Relaxed crystal structures

PtThO (P4/nmm), relaxed in r2SCAN:
{"group": "P4/nmm", "origin": 2, "cell": {"a": 3.876, "c": 7.257}, "sites": [["O", "2a", 0.75, 0.25, 0], ["Th", "2c", 0.25, 0.25, 0.1914], ["Pt", "2c", 0.25, 0.25, 0.6022]]}

Pt3AlO2 (P-3m1), relaxed in r2SCAN:
{"group": "P-3m1", "cell": {"a": 2.805, "c": 31.764}, "sites": [["Al", "1a", 0, 0, 0], ["O", "2d", "1/3", "2/3", 0.0304], ["Pt", "2d", "1/3", "2/3", 0.0948], ["O", "2d", "1/3", "2/3", 0.1586], ["Al", "2d", "2/3", "1/3", 0.1898], ["O", "2c", 0, 0, 0.2193], ["Pt", "2c", 0, 0, 0.2868], ["Pt", "2d", "2/3", "1/3", 0.3581], ["Pt", "2d", "1/3", "2/3", 0.4289], ["Pt", "1b", 0, 0, 0.5]]}

Pt3AlO2 (P-3m1), relaxed in r2SCAN:
{"group": "P-3m1", "cell": {"a": 2.801, "c": 21.263}, "sites": [["Pt", "1a", 0, 0, 0], ["O", "2c", 0, 0, 0.0957], ["Al", "2d", "1/3", "2/3", 0.142], ["O", "2d", "2/3", "1/3", 0.1865], ["Pt", "2d", "2/3", "1/3", 0.287], ["Pt", "2d", "1/3", "2/3", 0.3937], ["Pt", "1b", 0, 0, 0.5]]}

Pt3AlO2 (R-3m), relaxed in r2SCAN:
{"group": "R-3m", "cell": {"a": 2.799, "c": 63.842}, "sites": [["Pt", "3a", 0, 0, 0], ["O", "6c", 0, 0, 0.0318], ["Al", "6c", 0, 0, 0.3807], ["O", "6c", 0, 0, 0.7288], ["Pt", "6c", 0, 0, 0.7623], ["Pt", "6c", 0, 0, 0.1313], ["Pt", "3b", 0, 0, 0.5]]}

Pt3AlO2 (P3m1), relaxed in r2SCAN:
{"group": "P3m1", "cell": {"a": 2.8, "c": 31.871}, "sites": [["Al", "1a", 0, 0, 0], ["O", "1b", "1/3", "2/3", 0.0303], ["Pt", "1b", "1/3", "2/3", 0.0946], ["O", "1b", "1/3", "2/3", 0.1582], ["Al", "1c", "2/3", "1/3", 0.1893], ["O", "1a", 0, 0, 0.2188], ["Pt", "1a", 0, 0, 0.2861], ["Pt", "1c", "2/3", "1/3", 0.3574], ["Pt", "1b", "1/3", "2/3", 0.4281], ["Pt", "1a", 0, 0, 0.5], ["Pt", "1b", "1/3", "2/3", 0.5719], ["Pt", "1c", "2/3", "1/3", 0.6426], ["Pt", "1a", 0, 0, 0.7139], ["O", "1a", 0, 0, 0.7812], ["Al", "1b", "1/3", "2/3", 0.8107], ["O", "1c", "2/3", "1/3", 0.8418], ["Pt", "1c", "2/3", "1/3", 0.9054], ["O", "1c", "2/3", "1/3", 0.9697]]}

Pt3AlO2 (R-3m), relaxed in r2SCAN:
{"group": "R-3m", "cell": {"a": 2.792, "c": 64.774}, "sites": [["Pt", "3a", 0, 0, 0], ["O", "6c", 0, 0, 0.0312], ["Al", "6c", 0, 0, 0.7138], ["O", "6c", 0, 0, 0.3946], ["Pt", "6c", 0, 0, 0.0971], ["Pt", "6c", 0, 0, 0.7986], ["Pt", "3b", 0, 0, 0.5]]}

Pt3AlO2 (P-3m1), relaxed in r2SCAN:
{"group": "P-3m1", "cell": {"a": 2.763, "c": 22.099}, "sites": [["Pt", "1a", 0, 0, 0], ["O", "2c", 0, 0, 0.0917], ["Al", "2d", "1/3", "2/3", 0.1376], ["O", "2d", "2/3", "1/3", 0.1801], ["Pt", "2d", "2/3", "1/3", 0.2788], ["Pt", "2d", "2/3", "1/3", 0.3936], ["Pt", "1b", 0, 0, 0.5]]}

Pt3AlO2 (P-3m1), relaxed in r2SCAN:
{"group": "P-3m1", "cell": {"a": 2.78, "c": 32.605}, "sites": [["Al", "1a", 0, 0, 0], ["O", "2d", "1/3", "2/3", 0.0298], ["Pt", "2d", "1/3", "2/3", 0.0927], ["O", "2d", "1/3", "2/3", 0.1545], ["Al", "2c", 0, 0, 0.1857], ["O", "2d", "2/3", "1/3", 0.2142], ["Pt", "2d", "2/3", "1/3", 0.2812], ["Pt", "2d", "2/3", "1/3", 0.3589], ["Pt", "2d", "1/3", "2/3", 0.4298], ["Pt", "1b", 0, 0, 0.5]]}

Pt3AlO2 (R-3m), relaxed in r2SCAN:
{"group": "R-3m", "cell": {"a": 2.737, "c": 34.494}, "sites": [["Pt", "3a", 0, 0, 0], ["Pt", "6c", 0, 0, 0.0758], ["O", "6c", 0, 0, 0.1382], ["Al", "3b", 0, 0, 0.5]]}
